Relaxed crystal structures

HfRh6Si4 (P-6m2), relaxed in r2SCAN:
{"group": "P-6m2", "cell": {"a": 6.943, "c": 3.69}, "sites": [["Hf", "1a", 0, 0, 0], ["Rh", "3j", 0.5327, 0.4673, 0], ["Rh", "3k", 0.1943, 0.8057, 0.5], ["Si", "1c", "1/3", "2/3", 0], ["Si", "3k", 0.8023, 0.1977, 0.5]]}

LiRh6B4 (P-6m2), relaxed in r2SCAN:
{"group": "P-6m2", "cell": {"a": 7.037, "c": 2.789}, "sites": [["Li", "1a", 0, 0, 0], ["Rh", "3j", 0.5449, 0.4551, 0], ["Rh", "3k", 0.1872, 0.8128, 0.5], ["B", "1c", "1/3", "2/3", 0], ["B", "3k", 0.828, 0.172, 0.5]]}

LiRh6SiB3 (P-6m2), relaxed in r2SCAN:
{"group": "P-6m2", "cell": {"a": 7.154, "c": 2.816}, "sites": [["Li", "1a", 0, 0, 0], ["Rh", "3j", 0.5431, 0.4569, 0], ["Rh", "3k", 0.1693, 0.8307, 0.5], ["Si", "1c", "1/3", "2/3", 0], ["B", "3k", 0.8208, 0.1792, 0.5]]}

CaRh6Be3B (P-6m2), relaxed in PBE:
{"group": "P-6m2", "cell": {"a": 7.502, "c": 2.878}, "sites": [["Ca", "1a", 0, 0, 0], ["Be", "3j", 0.503, 0.497, 0], ["Rh", "3k", 0.2091, 0.7909, 0.5], ["B", "1c", "1/3", "2/3", 0], ["Rh", "3k", 0.7893, 0.2107, 0.5]]}

TiRh6B4 (P-6m2), relaxed in r2SCAN:
{"group": "P-6m2", "cell": {"a": 7.101, "c": 2.817}, "sites": [["Ti", "1a", 0, 0, 0], ["Rh", "3j", 0.5449, 0.4551, 0], ["Rh", "3k", 0.1887, 0.8113, 0.5], ["B", "1c", "1/3", "2/3", 0], ["B", "3k", 0.8218, 0.1782, 0.5]]}

LiRh6BP3 (P-6m2), relaxed in PBE:
{"group": "P-6m2", "cell": {"a": 6.925, "c": 3.503}, "sites": [["Li", "1a", 0, 0, 0], ["Rh", "3j", 0.534, 0.466, 0], ["Rh", "3k", 0.1988, 0.8012, 0.5], ["B", "1c", "1/3", "2/3", 0], ["P", "3k", 0.8146, 0.1854, 0.5]]}

LiRh6BeP3 (P-6m2), relaxed in r2SCAN:
{"group": "P-6m2", "cell": {"a": 6.963, "c": 3.457}, "sites": [["Li", "1a", 0, 0, 0], ["Rh", "3j", 0.5363, 0.4637, 0], ["Rh", "3k", 0.1927, 0.8073, 0.5], ["Be", "1c", "1/3", "2/3", 0], ["P", "3k", 0.8137, 0.1863, 0.5]]}
